Sr3InO (Pm-3m)

Sr3InO was derived from Ba3InO (Pm-3m; itself a constructed crystal) by replacing Ba by Sr.

r2SCAN: meta-GGA DFT (our DFT code), gave the structure
PBEsol: plane-wave DFT (our DFT code), relaxed for itself

Computing times, on virtual CPUs of a shared AMD EPYC server
Method | k-points | One run
r2SCAN (our DFT code) | 7×7×7 | 7.3 s on 1 CPU
PBEsol (our DFT code) | 7×7×7 | 4.9 s on 1 CPU
LAK (VASP) | 7×7×7 | not given
HSE06 (our DFT code) | 6×6×6 | 86 s on 2 CPUs
HSE12s+SOC (our DFT code) | 6×6×6 | 2.6 min on 8 CPUs
One run is the wall time to compute the 5-atom cell from scratch, at fixed geometry with those k-points, plus any analysis of its bands, orbitals and charges, which differs between methods.

The plasma energy is the unscreened one, from the bands' slopes on the Fermi surface, which was sampled on a fine grid of its own, and not on the k-mesh. It is not the plasmon's energy, which is shifted by transitions between bands. Among metals that have been measured, Drude fits to optical data mostly come within 10% of such values for simple and noble metals. They are up to about 40% lower for transition metals and their compounds, and lower still for strongly correlated ones. The resistivity is only the part that phonons cause in a perfect, ordered crystal, by the Boltzmann equation with harmonic phonons and no thermal expansion. ABINIT's is scaled to our DFT code's PBEsol plasma energy. In tests, half of 74 compounds measured 1.1 to 2 times r2SCAN's value, or 1.2 to 2.1 times PBEsol's, in part from their defects. A quarter measured more, carbides often several times as much, and a few about a third less than was computed. Oxides are less sure: in IrO₂, both functionals give only about a quarter of a clean crystal's value.

The crystal is cubic (Pm-3m). Its primitive cell in extended XYZ format, in Å:
5
Lattice="5.2026 0 0 0 5.2026 0 0 0 5.2026" pbc="T T T"
O 2.601 2.601 2.601
In 0 0 0
Sr 0 2.601 2.601
Sr 2.601 0 2.601
Sr 2.601 2.601 0

Property | r2SCAN | PBEsol
Formation energy (eV/atom) | −1.462 | −1.344
Volume per atom (Å³) | 28.16 | 27.23
Resistivity from phonons at 300 K (mean over directions), in μΩ cm | 75.1 | 99.5
Drude plasma energy (mean over directions), in eV | 3.09 | 2.86

It has no band gap in r2SCAN. It has none in HSE06 or HSE12s+SOC either.

At 0 K, r2SCAN finds no imaginary vibration in a supercell of 40 atoms.